Relaxed surfaces of VScO3 (Ibca)

Miller indices refer to the conventional cell with roughly a = 9.6 Å, b = 9.6 Å, c = 9.6 Å. A slab's termination, or an adsorbate's site, needn't be the most stable one. Unless it was free, the lattice is the bulk crystal's, which may come from another functional.

A (111) slab with O2H added as an adsorbate (HO74Sc24V24, net moment 47 μB), relaxed in r2SCAN+U with the first 40 atoms held:
123
Lattice="13.5408 0 0 -6.7662 11.8425 0 0 0 22.4715" pbc="T T F"
O 5.202 11.188 6.242
O -0.057 2.121 6.311
O -5.225 11.053 6.338
O 6.631 8.217 6.494
O 3.516 1.996 6.638
O 6.494 2.235 6.652
O 10.334 2.387 6.652
O 8.535 4.992 6.665
O 5.167 5.245 6.672
O -1.707 11.318 6.745
O -1.948 4.868 6.774
O 3.675 7.966 6.758
Sc 8.452 2.959 7.034
Sc 6.967 6.295 7.019
V -0.006 0.175 7.089
Sc 10.512 0.409 7.139
V 4.83 3.315 7.105
V 8.157 9.276 7.134
V 6.638 0.43 7.249
Sc 1.655 2.769 7.154
Sc 5.099 9.391 7.247
Sc 3.162 0.039 7.323
V -1.437 3.022 7.342
V -3.402 5.991 7.262
V 3.526 6.15 7.289
Sc -0.354 5.956 7.495
O 1.501 6.864 7.544
O -1.889 7.385 7.494
V 2.067 8.846 7.524
Sc -1.643 9.406 7.503
O 0.382 9.834 7.59
O 8.501 0.867 7.801
O 3.039 4.261 7.796
O 8.702 7.395 7.771
O 3.276 10.349 7.912
O 0.322 4.075 8.035
O -3.653 9.813 8.012
O 12.062 1.074 8.23
O 6.775 10.237 8.219
O 1.512 1.102 8.265
O 5.28 3.215 8.997
O 8.299 3.304 9.014
O 6.633 6.048 9.02
O 6.459 0.277 9.211
O -3.261 5.861 9.291
O 3.64 6.368 9.302
O 3.668 0.13 9.434
O -1.81 3.461 9.422
O -0.345 6.197 9.479
O 1.89 8.833 9.518
O 4.845 8.805 9.457
O -1.523 9.244 9.506
V 8.218 1.277 9.78
Sc 3.608 4.318 9.791
Sc 1.644 6.795 9.776
Sc 8.473 6.86 9.778
V -1.963 7.31 9.79
Sc 0.322 10.208 9.765
V -0.016 4.159 9.978
V 6.782 4.161 10.004
V -3.395 10.086 9.97
V 3.384 10.077 9.986
V 1.945 1.014 10.168
Sc 5.053 1.429 10.195
Sc 11.88 1.52 10.198
Sc 9.896 4.008 10.236
V 5.31 7.034 10.198
Sc 6.442 9.945 10.192
O 0.327 2.129 10.487
O -3.688 8.2 10.508
O -5.266 10.928 10.463
O 1.924 11.348 10.511
O 4.884 11.316 10.46
O 1.781 4.859 10.569
O 9.889 1.951 10.687
O 3.244 2.448 10.687
O 7.072 8.029 10.743
O 6.877 2.25 10.93
O 5.235 5.017 10.965
O 8.244 5.091 11.007
O -1.501 7.23 11.695
O 1.472 7.242 11.741
O -0.009 9.924 11.747
O -0.35 4.248 11.931
O -3.129 10.358 11.945
O 3.487 9.798 12.053
O 4.813 0.918 12.192
O 5.042 7.442 12.189
O 10.471 4.047 12.278
O 12.046 1.418 12.424
O 6.385 10.232 12.382
O 1.863 0.933 12.482
Sc 0.331 2.363 12.474
Sc -5.136 10.76 12.463
V 4.705 11.297 12.455
V 1.427 5.294 12.624
Sc -3.157 8.325 12.595
V 9.978 2.158 12.69
V 3.379 2.329 12.706
V 6.909 7.947 12.692
Sc 1.673 10.766 12.719
Sc -1.651 5.554 12.802
Sc 3.021 7.905 12.832
V -1.386 10.894 12.827
Sc 6.54 2.016 12.931
Sc 5.082 5.357 12.93
V -0.002 8.152 12.873
V 8.708 5.037 13.092
O -3.574 6.353 13.135
O 9.876 0.324 13.218
O 8.318 3.015 13.174
O 1.926 3.451 13.195
O -5.05 8.849 13.232
O 4.977 3.328 13.297
O 3.199 5.921 13.31
O 7.085 6.06 13.251
O 6.9 0.097 13.466
O -1.553 9.117 13.622
O 0.043 6.198 13.657
O 1.563 8.97 13.727
O 8.807 4.744 14.904
O 8.836 5.952 15.683
H 8.691 5.579 16.562

A (111) slab with O2H added as an adsorbate (HO74Sc24V24, net moment 47 μB), relaxed in r2SCAN+U with the first 40 atoms held:
123
Lattice="13.5408 0 0 -6.7662 11.8425 0 0 0 22.4715" pbc="T T F"
O 5.202 11.188 6.242
O -0.057 2.121 6.311
O -5.225 11.053 6.338
O 6.631 8.217 6.494
O 3.516 1.996 6.638
O 6.494 2.235 6.652
O 10.334 2.387 6.652
O 8.535 4.992 6.665
O 5.167 5.245 6.672
O -1.707 11.318 6.745
O -1.948 4.868 6.774
O 3.675 7.966 6.758
Sc 8.452 2.959 7.034
Sc 6.967 6.295 7.019
V -0.006 0.175 7.089
Sc 10.512 0.409 7.139
V 4.83 3.315 7.105
V 8.157 9.276 7.134
V 6.638 0.43 7.249
Sc 1.655 2.769 7.154
Sc 5.099 9.391 7.247
Sc 3.162 0.039 7.323
V -1.437 3.022 7.342
V -3.402 5.991 7.262
V 3.526 6.15 7.289
Sc -0.354 5.956 7.495
O 1.501 6.864 7.544
O -1.889 7.385 7.494
V 2.067 8.846 7.524
Sc -1.643 9.406 7.503
O 0.382 9.834 7.59
O 8.501 0.867 7.801
O 3.039 4.261 7.796
O 8.702 7.395 7.771
O 3.276 10.349 7.912
O 0.322 4.075 8.035
O -3.653 9.813 8.012
O 12.062 1.074 8.23
O 6.775 10.237 8.219
O 1.512 1.102 8.265
O 5.272 3.212 8.995
O 8.284 3.299 9.004
O 6.633 6.055 9.028
O 6.457 0.272 9.209
O -3.262 5.863 9.289
O 3.648 6.37 9.309
O 3.669 0.14 9.424
O -1.81 3.463 9.407
O -0.342 6.196 9.481
O 1.89 8.831 9.516
O 4.857 8.803 9.483
O -1.518 9.242 9.504
V 8.214 1.27 9.777
Sc 3.607 4.32 9.794
Sc 1.648 6.794 9.777
Sc 8.482 6.86 9.774
V -1.958 7.312 9.799
Sc 0.322 10.204 9.764
V -0.018 4.164 9.984
V 6.77 4.155 10.002
V -3.39 10.098 9.96
V 3.382 10.072 9.984
V 1.943 1.014 10.168
Sc 5.05 1.428 10.19
Sc 11.877 1.528 10.186
Sc 9.892 3.998 10.192
V 5.319 7.035 10.227
Sc 6.445 9.966 10.213
O 4.86 11.329 10.436
O 0.32 2.127 10.497
O -3.686 8.218 10.477
O -5.248 10.925 10.453
O 1.92 11.341 10.517
O 1.778 4.857 10.568
O 9.883 1.946 10.668
O 3.242 2.449 10.688
O 7.089 8.026 10.772
O 6.873 2.243 10.926
O 5.235 5.006 10.981
O 8.225 5.06 11.002
O -1.504 7.233 11.705
O 1.491 7.243 11.742
O -0.011 9.914 11.749
O -0.361 4.258 11.938
O -3.125 10.364 11.939
O 3.505 9.792 12.055
O 4.818 0.913 12.186
O 10.472 4.037 12.204
O 5.125 7.405 12.251
O 11.994 1.482 12.429
O 6.393 10.484 12.362
V 4.687 11.325 12.433
O 1.868 0.947 12.475
Sc 0.321 2.371 12.483
Sc -3.156 8.35 12.547
Sc -5.151 10.778 12.47
V 1.419 5.3 12.626
V 10.029 2.127 12.678
V 3.367 2.325 12.704
V 7.052 7.697 12.693
Sc 1.665 10.749 12.717
Sc -1.686 5.53 12.841
Sc 3.045 7.9 12.842
V -1.389 10.886 12.829
Sc 6.529 1.997 12.919
O 9.817 6.395 12.887
V -0.002 8.139 12.872
V 8.798 4.918 13.015
Sc 5.084 5.316 12.963
O 8.319 3.045 13.123
O 9.84 0.332 13.222
O 1.916 3.454 13.192
O 8.46 8.85 13.222
O 4.971 3.295 13.319
O 3.201 5.914 13.307
O 7.103 5.906 13.381
O 6.898 0.089 13.469
O -1.558 9.109 13.626
O 0.041 6.208 13.652
O 1.577 8.957 13.725
O 9.495 4.723 14.804
O -2.588 4.903 14.816
H -2.467 5.415 15.625

A (111) slab with OH added as an adsorbate (HO73Sc24V24, net moment 47 μB), relaxed in r2SCAN+U with the first 40 atoms held:
122
Lattice="13.5408 0 0 -6.7662 11.8425 0 0 0 22.4715" pbc="T T F"
O 5.202 11.188 6.242
O -0.057 2.121 6.311
O -5.225 11.053 6.338
O 6.631 8.217 6.494
O 3.516 1.996 6.638
O 6.494 2.235 6.652
O 10.334 2.387 6.652
O 8.535 4.992 6.665
O 5.167 5.245 6.672
O -1.707 11.318 6.745
O -1.948 4.868 6.774
O 3.675 7.966 6.758
Sc 8.452 2.959 7.034
Sc 6.967 6.295 7.019
V -0.006 0.175 7.089
Sc 10.512 0.409 7.139
V 4.83 3.315 7.105
V 8.157 9.276 7.134
V 6.638 0.43 7.249
Sc 1.655 2.769 7.154
Sc 5.099 9.391 7.247
Sc 3.162 0.039 7.323
V -1.437 3.022 7.342
V -3.402 5.991 7.262
V 3.526 6.15 7.289
Sc -0.354 5.956 7.495
O 1.501 6.864 7.544
O -1.889 7.385 7.494
V 2.067 8.846 7.524
Sc -1.643 9.406 7.503
O 0.382 9.834 7.59
O 8.501 0.867 7.801
O 3.039 4.261 7.796
O 8.702 7.395 7.771
O 3.276 10.349 7.912
O 0.322 4.075 8.035
O -3.653 9.813 8.012
O 12.062 1.074 8.23
O 6.775 10.237 8.219
O 1.512 1.102 8.265
O 5.289 3.219 8.994
O 8.278 3.297 9.007
O 6.623 6.057 9.017
O 6.46 0.27 9.212
O -3.271 5.86 9.278
O 3.64 6.378 9.297
O 3.678 0.129 9.418
O -1.806 3.463 9.401
O -0.348 6.2 9.483
O 1.884 8.846 9.522
O 4.857 8.829 9.49
O -1.517 9.223 9.496
V 8.211 1.269 9.779
Sc 3.609 4.321 9.792
Sc 1.653 6.805 9.771
Sc 8.462 6.889 9.756
V -1.971 7.3 9.781
Sc 0.305 10.2 9.784
V -3.378 10.071 9.947
V -0.013 4.161 9.979
V 6.755 4.156 9.989
V 3.394 10.079 10.002
V 1.945 0.998 10.177
Sc 5.047 1.42 10.194
Sc 11.878 1.521 10.193
Sc 9.908 3.99 10.17
V 5.309 7.058 10.2
Sc 6.502 9.994 10.26
O 0.312 2.136 10.472
O -3.691 8.168 10.508
O -5.185 10.906 10.522
O 4.88 11.328 10.472
O 1.782 4.869 10.572
O 1.884 11.333 10.553
O 9.878 1.94 10.66
O 3.256 2.463 10.671
O 7.069 8.04 10.768
O 6.886 2.25 10.96
O 5.234 5.023 10.97
O 8.237 5.102 10.975
O -1.535 7.244 11.709
O 1.523 7.256 11.73
O -0.119 9.925 11.795
O -2.984 10.279 11.83
O -0.334 4.261 11.937
O 3.492 9.825 12.086
O 4.807 0.893 12.164
O 10.478 4.053 12.164
O 5.045 7.454 12.192
O 1.862 0.992 12.353
O 11.996 1.479 12.43
O 6.451 10.466 12.425
Sc 0.335 2.372 12.46
V 4.719 11.325 12.47
V 1.451 5.3 12.606
Sc -3.186 8.24 12.627
Sc -4.945 10.811 12.623
V 9.991 2.155 12.676
V 3.383 2.276 12.693
V 6.918 7.838 12.722
Sc 1.622 10.783 12.727
Sc -1.678 5.553 12.787
Sc 3.033 7.924 12.842
V 8.69 4.967 12.861
Sc 5.071 5.336 12.944
V 0.008 8.146 12.874
Sc 6.515 1.975 12.952
V -1.567 10.813 12.988
O 9.804 0.355 13.221
O 1.934 3.456 13.18
O 8.487 8.826 13.184
O 8.335 3.048 13.288
O 4.998 3.304 13.29
O 3.198 5.938 13.338
O 7.036 6.053 13.334
O -3.533 6.307 13.321
O 6.757 0.011 13.527
O 0.038 6.287 13.602
O 1.53 8.995 13.723
O -1.616 9.132 13.748
O -3.242 11.293 14.105
H -3.211 10.774 14.915

A (111) slab with OH added as an adsorbate (HO73Sc24V24, net moment 47 μB), relaxed in r2SCAN+U with the first 40 atoms held:
122
Lattice="13.5408 0 0 -6.7662 11.8425 0 0 0 22.4715" pbc="T T F"
O 5.202 11.188 6.242
O -0.057 2.121 6.311
O -5.225 11.053 6.338
O 6.631 8.217 6.494
O 3.516 1.996 6.638
O 6.494 2.235 6.652
O 10.334 2.387 6.652
O 8.535 4.992 6.665
O 5.167 5.245 6.672
O -1.707 11.318 6.745
O -1.948 4.868 6.774
O 3.675 7.966 6.758
Sc 8.452 2.959 7.034
Sc 6.967 6.295 7.019
V -0.006 0.175 7.089
Sc 10.512 0.409 7.139
V 4.83 3.315 7.105
V 8.157 9.276 7.134
V 6.638 0.43 7.249
Sc 1.655 2.769 7.154
Sc 5.099 9.391 7.247
Sc 3.162 0.039 7.323
V -1.437 3.022 7.342
V -3.402 5.991 7.262
V 3.526 6.15 7.289
Sc -0.354 5.956 7.495
O 1.501 6.864 7.544
O -1.889 7.385 7.494
V 2.067 8.846 7.524
Sc -1.643 9.406 7.503
O 0.382 9.834 7.59
O 8.501 0.867 7.801
O 3.039 4.261 7.796
O 8.702 7.395 7.771
O 3.276 10.349 7.912
O 0.322 4.075 8.035
O -3.653 9.813 8.012
O 12.062 1.074 8.23
O 6.775 10.237 8.219
O 1.512 1.102 8.265
O 5.286 3.22 8.993
O 8.286 3.297 9.004
O 6.624 6.054 9.009
O 6.46 0.275 9.216
O -3.264 5.856 9.274
O 3.632 6.381 9.297
O 3.673 0.132 9.429
O -1.802 3.46 9.406
O -0.345 6.197 9.474
O 1.887 8.846 9.523
O 4.846 8.83 9.483
O -1.517 9.226 9.497
V 8.211 1.279 9.777
Sc 3.609 4.323 9.794
Sc 1.645 6.806 9.758
Sc 8.464 6.886 9.755
V -1.964 7.3 9.771
Sc 0.299 10.197 9.786
V -0.013 4.163 9.979
V 6.758 4.159 9.981
V -3.384 10.075 9.961
V 3.394 10.077 10.003
V 1.942 1.003 10.184
Sc 5.044 1.426 10.203
Sc 11.883 1.516 10.197
Sc 9.913 3.993 10.174
V 5.314 7.056 10.18
Sc 6.505 9.981 10.254
O 0.313 2.145 10.476
O -3.681 8.156 10.501
O -5.208 10.924 10.543
O 4.883 11.319 10.491
O 1.778 4.883 10.579
O 1.88 11.34 10.56
O 9.883 1.941 10.667
O 3.25 2.474 10.672
O 7.07 8.039 10.747
O 6.893 2.266 10.95
O 5.239 5.033 10.958
O 8.24 5.103 10.964
O -1.482 7.237 11.685
O 1.473 7.266 11.73
O -0.069 9.878 11.795
O -3.026 10.266 11.848
O -0.331 4.274 11.948
O 5.006 7.471 12.15
O 3.454 9.823 12.113
O 4.808 0.959 12.184
O 10.487 4.058 12.168
O 1.862 1.001 12.373
O 12.021 1.446 12.435
O 6.401 10.275 12.439
Sc 0.342 2.377 12.466
V 4.721 11.305 12.484
V 1.431 5.311 12.609
Sc -3.164 8.241 12.597
Sc -4.887 10.806 12.643
V 9.99 2.171 12.679
V 3.389 2.311 12.703
V 6.878 7.992 12.72
Sc 1.612 10.822 12.68
Sc -1.671 5.565 12.792
Sc 3.044 7.892 12.789
Sc 6.527 2.031 12.945
V 8.678 5.011 12.855
Sc 5.098 5.379 12.929
V 0.009 8.194 12.902
V -1.556 10.904 13.017
O 9.823 0.359 13.209
O 1.921 3.483 13.191
O -5.026 8.826 13.198
O 8.347 3.08 13.288
O 4.994 3.356 13.297
O 3.193 5.954 13.328
O 7.032 6.134 13.292
O -3.52 6.317 13.3
O 6.844 0.093 13.485
O 0.025 6.331 13.626
O 1.435 8.91 13.714
O -1.515 8.97 13.673
O -3.266 11.271 14.139
H -3.242 10.829 14.992

A (111) slab with OH added as an adsorbate (HO73Sc24V24, net moment 47 μB), relaxed in r2SCAN+U with the first 40 atoms held:
122
Lattice="13.5408 0 0 -6.7662 11.8425 0 0 0 22.4715" pbc="T T F"
O 5.202 11.188 6.242
O -0.057 2.121 6.311
O -5.225 11.053 6.338
O 6.631 8.217 6.494
O 3.516 1.996 6.638
O 6.494 2.235 6.652
O 10.334 2.387 6.652
O 8.535 4.992 6.665
O 5.167 5.245 6.672
O -1.707 11.318 6.745
O -1.948 4.868 6.774
O 3.675 7.966 6.758
Sc 8.452 2.959 7.034
Sc 6.967 6.295 7.019
V -0.006 0.175 7.089
Sc 10.512 0.409 7.139
V 4.83 3.315 7.105
V 8.157 9.276 7.134
V 6.638 0.43 7.249
Sc 1.655 2.769 7.154
Sc 5.099 9.391 7.247
Sc 3.162 0.039 7.323
V -1.437 3.022 7.342
V -3.402 5.991 7.262
V 3.526 6.15 7.289
Sc -0.354 5.956 7.495
O 1.501 6.864 7.544
O -1.889 7.385 7.494
V 2.067 8.846 7.524
Sc -1.643 9.406 7.503
O 0.382 9.834 7.59
O 8.501 0.867 7.801
O 3.039 4.261 7.796
O 8.702 7.395 7.771
O 3.276 10.349 7.912
O 0.322 4.075 8.035
O -3.653 9.813 8.012
O 12.062 1.074 8.23
O 6.775 10.237 8.219
O 1.512 1.102 8.265
O 5.289 3.222 8.993
O 8.282 3.298 9.006
O 6.623 6.057 9.014
O 6.461 0.272 9.213
O -3.271 5.859 9.278
O 3.639 6.378 9.296
O 3.676 0.129 9.422
O -1.806 3.461 9.403
O -0.346 6.198 9.482
O 1.883 8.846 9.522
O 4.852 8.83 9.485
O -1.517 9.222 9.498
V 8.214 1.269 9.776
Sc 3.61 4.322 9.792
Sc 1.653 6.804 9.769
Sc 8.461 6.89 9.756
V -1.97 7.298 9.778
Sc 0.3 10.199 9.79
V -0.013 4.159 9.979
V 6.758 4.161 9.984
V -3.374 10.075 9.957
V 3.391 10.079 9.999
V 1.944 1 10.178
Sc 5.048 1.424 10.189
Sc 11.878 1.518 10.194
Sc 9.91 3.991 10.174
V 5.309 7.058 10.196
Sc 6.498 9.986 10.253
O 0.311 2.132 10.477
O -3.69 8.17 10.505
O -5.198 10.913 10.532
O 4.881 11.325 10.479
O 1.782 4.868 10.572
O 1.881 11.335 10.553
O 9.879 1.939 10.664
O 3.252 2.465 10.669
O 7.069 8.041 10.762
O 6.892 2.26 10.954
O 5.237 5.029 10.965
O 8.238 5.104 10.972
O -1.531 7.232 11.703
O 1.522 7.252 11.728
O -0.102 9.908 11.801
O -0.335 4.256 11.938
O -3.015 10.285 11.854
O 3.474 9.825 12.083
O 4.822 0.925 12.158
O 10.475 4.051 12.171
O 5.027 7.465 12.179
O 1.863 0.989 12.372
O 11.999 1.459 12.438
O 6.425 10.37 12.43
Sc 0.332 2.37 12.466
V 4.715 11.311 12.474
V 1.451 5.295 12.608
Sc -3.18 8.248 12.608
Sc -4.928 10.805 12.613
V 9.983 2.155 12.679
V 3.382 2.287 12.693
V 6.893 7.919 12.727
Sc 1.625 10.759 12.719
Sc -1.68 5.548 12.789
Sc 3.029 7.916 12.844
Sc 6.507 2.018 12.935
V 8.683 4.992 12.861
Sc 5.084 5.367 12.935
V 0.011 8.13 12.868
V -1.538 10.854 13.035
O 9.789 0.352 13.218
O 1.929 3.456 13.189
O -5.038 8.836 13.2
O 8.329 3.06 13.288
O 5 3.327 13.284
O 3.2 5.936 13.341
O 7.036 6.102 13.317
O -3.529 6.312 13.318
O 6.712 0.014 13.538
O 0.038 6.274 13.608
O 1.533 8.989 13.731
O -1.593 9.134 13.696
O -3.153 11.318 14.131
H -3.112 10.874 14.985

A (111) slab with O added as an adsorbate (O73Sc24V24, net moment 46 μB), relaxed in r2SCAN+U with the first 40 atoms held:
121
Lattice="13.5408 0 0 -6.7662 11.8425 0 0 0 22.4715" pbc="T T F"
O 5.202 11.188 6.242
O -0.057 2.121 6.311
O -5.225 11.053 6.338
O 6.631 8.217 6.494
O 3.516 1.996 6.638
O 6.494 2.235 6.652
O 10.334 2.387 6.652
O 8.535 4.992 6.665
O 5.167 5.245 6.672
O -1.707 11.318 6.745
O -1.948 4.868 6.774
O 3.675 7.966 6.758
Sc 8.452 2.959 7.034
Sc 6.967 6.295 7.019
V -0.006 0.175 7.089
Sc 10.512 0.409 7.139
V 4.83 3.315 7.105
V 8.157 9.276 7.134
V 6.638 0.43 7.249
Sc 1.655 2.769 7.154
Sc 5.099 9.391 7.247
Sc 3.162 0.039 7.323
V -1.437 3.022 7.342
V -3.402 5.991 7.262
V 3.526 6.15 7.289
Sc -0.354 5.956 7.495
O 1.501 6.864 7.544
O -1.889 7.385 7.494
V 2.067 8.846 7.524
Sc -1.643 9.406 7.503
O 0.382 9.834 7.59
O 8.501 0.867 7.801
O 3.039 4.261 7.796
O 8.702 7.395 7.771
O 3.276 10.349 7.912
O 0.322 4.075 8.035
O -3.653 9.813 8.012
O 12.062 1.074 8.23
O 6.775 10.237 8.219
O 1.512 1.102 8.265
O 5.287 3.218 8.995
O 8.281 3.305 9.005
O 6.63 6.059 9.019
O 6.456 0.279 9.21
O -3.269 5.875 9.286
O 3.643 6.366 9.299
O 3.669 0.126 9.433
O -1.807 3.462 9.402
O -0.348 6.2 9.487
O 1.902 8.826 9.506
O 4.851 8.817 9.474
O -1.533 9.236 9.499
V 8.212 1.269 9.772
Sc 3.607 4.315 9.792
Sc 1.654 6.797 9.775
Sc 8.465 6.899 9.762
V -1.966 7.314 9.792
Sc 0.321 10.187 9.775
V -0.013 4.157 9.984
V 6.76 4.161 9.989
V -3.375 10.086 9.975
V 3.374 10.075 9.987
V 1.942 1.001 10.176
Sc 5.056 1.421 10.184
Sc 11.871 1.521 10.193
Sc 9.91 3.998 10.173
V 5.305 7.045 10.201
Sc 6.451 9.971 10.222
O 0.312 2.12 10.488
O -3.691 8.201 10.535
O -5.232 10.902 10.493
O 1.901 11.346 10.511
O 4.858 11.327 10.46
O 1.781 4.852 10.567
O 9.879 1.949 10.66
O 3.245 2.449 10.675
O 7.064 8.038 10.77
O 6.889 2.257 10.959
O 5.234 5.016 10.97
O 8.238 5.11 10.977
O -1.547 7.247 11.713
O 1.552 7.218 11.74
O 0.082 9.733 11.695
O -0.341 4.245 11.94
O -3.074 10.355 11.961
O 4.818 0.902 12.148
O 3.468 9.804 12.07
O 10.474 4.056 12.172
O 5.044 7.437 12.196
O 1.86 0.949 12.418
O 11.984 1.464 12.436
O 6.386 10.427 12.398
Sc 0.324 2.361 12.475
Sc -5.12 10.772 12.521
V 4.658 11.32 12.451
V 1.449 5.283 12.612
Sc -3.175 8.283 12.634
V 9.979 2.152 12.671
V 3.379 2.277 12.695
V 6.912 7.821 12.725
Sc 1.597 10.704 12.709
Sc -1.681 5.558 12.791
V 0.034 8.136 12.838
Sc 6.525 1.984 12.938
V 8.698 4.978 12.866
Sc 5.074 5.325 12.947
Sc 3.039 7.898 12.867
O 9.763 0.346 13.186
O 1.93 3.437 13.182
O 8.47 8.831 13.191
V -1.727 10.979 13.234
O 8.329 3.044 13.288
O 5.005 3.289 13.281
O 7.035 6.041 13.342
O -3.535 6.329 13.317
O 3.206 5.908 13.352
O -0.068 11.805 13.493
O 0.035 6.257 13.6
O -1.55 9.224 13.67
O 1.556 8.961 13.76
O -2.725 11.509 14.366

A (111) slab with O added as an adsorbate (O73Sc24V24, net moment 46 μB), relaxed in r2SCAN+U with the first 40 atoms held:
121
Lattice="13.5408 0 0 -6.7662 11.8425 0 0 0 22.4715" pbc="T T F"
O 5.202 11.188 6.242
O -0.057 2.121 6.311
O -5.225 11.053 6.338
O 6.631 8.217 6.494
O 3.516 1.996 6.638
O 6.494 2.235 6.652
O 10.334 2.387 6.652
O 8.535 4.992 6.665
O 5.167 5.245 6.672
O -1.707 11.318 6.745
O -1.948 4.868 6.774
O 3.675 7.966 6.758
Sc 8.452 2.959 7.034
Sc 6.967 6.295 7.019
V -0.006 0.175 7.089
Sc 10.512 0.409 7.139
V 4.83 3.315 7.105
V 8.157 9.276 7.134
V 6.638 0.43 7.249
Sc 1.655 2.769 7.154
Sc 5.099 9.391 7.247
Sc 3.162 0.039 7.323
V -1.437 3.022 7.342
V -3.402 5.991 7.262
V 3.526 6.15 7.289
Sc -0.354 5.956 7.495
O 1.501 6.864 7.544
O -1.889 7.385 7.494
V 2.067 8.846 7.524
Sc -1.643 9.406 7.503
O 0.382 9.834 7.59
O 8.501 0.867 7.801
O 3.039 4.261 7.796
O 8.702 7.395 7.771
O 3.276 10.349 7.912
O 0.322 4.075 8.035
O -3.653 9.813 8.012
O 12.062 1.074 8.23
O 6.775 10.237 8.219
O 1.512 1.102 8.265
O 5.285 3.219 8.994
O 8.285 3.302 9.004
O 6.624 6.057 9.013
O 6.456 0.278 9.215
O -3.27 5.864 9.278
O 3.632 6.375 9.299
O 3.674 0.128 9.439
O -1.801 3.459 9.404
O -0.349 6.195 9.477
O 1.898 8.834 9.511
O 4.846 8.823 9.471
O -1.529 9.229 9.5
V 8.213 1.272 9.777
Sc 3.605 4.324 9.792
Sc 1.64 6.804 9.767
Sc 8.459 6.89 9.755
V -1.967 7.303 9.778
Sc 0.314 10.186 9.785
V -0.013 4.161 9.983
V 6.76 4.162 9.984
V -3.376 10.08 9.98
V 3.378 10.081 9.994
V 1.947 1.006 10.179
Sc 5.058 1.432 10.187
Sc 11.879 1.518 10.195
Sc 9.915 3.994 10.174
V 5.303 7.051 10.191
Sc 6.463 9.968 10.225
O 0.32 2.131 10.487
O -3.692 8.176 10.52
O -5.228 10.912 10.503
O 1.897 11.345 10.527
O 4.87 11.323 10.471
O 1.778 4.87 10.569
O 9.886 1.945 10.664
O 3.247 2.462 10.675
O 7.063 8.036 10.758
O 6.893 2.27 10.951
O 5.235 5.026 10.961
O 8.239 5.106 10.971
O -1.533 7.204 11.69
O 1.45 7.26 11.729
O 0.048 9.777 11.731
O -0.338 4.26 11.948
O -3.068 10.288 11.938
O 3.463 9.812 12.086
O 4.813 0.944 12.168
O 10.484 4.057 12.168
O 5.015 7.459 12.169
O 1.873 0.961 12.423
O 12.009 1.461 12.434
O 6.403 10.362 12.404
Sc 0.337 2.366 12.473
Sc -5.068 10.768 12.535
V 4.682 11.309 12.463
V 1.42 5.314 12.604
Sc -3.199 8.245 12.603
V 10.002 2.152 12.677
V 3.382 2.322 12.7
V 6.877 7.884 12.722
Sc 1.59 10.759 12.715
Sc -1.682 5.549 12.808
Sc 2.997 7.908 12.823
Sc 6.557 2.027 12.949
V 8.687 4.988 12.858
Sc 5.068 5.358 12.934
V -0.072 8.19 12.893
O 9.812 0.348 13.199
O 1.925 3.469 13.177
O 8.478 8.821 13.192
V -1.718 11.09 13.155
O 8.355 3.069 13.295
O 4.994 3.333 13.287
O 3.182 5.939 13.309
O 7.025 6.081 13.314
O -3.537 6.316 13.317
O 6.827 0.079 13.455
O 0.039 6.303 13.621
O -1.452 8.937 13.658
O 1.479 8.92 13.73
O -2.732 11.388 14.364
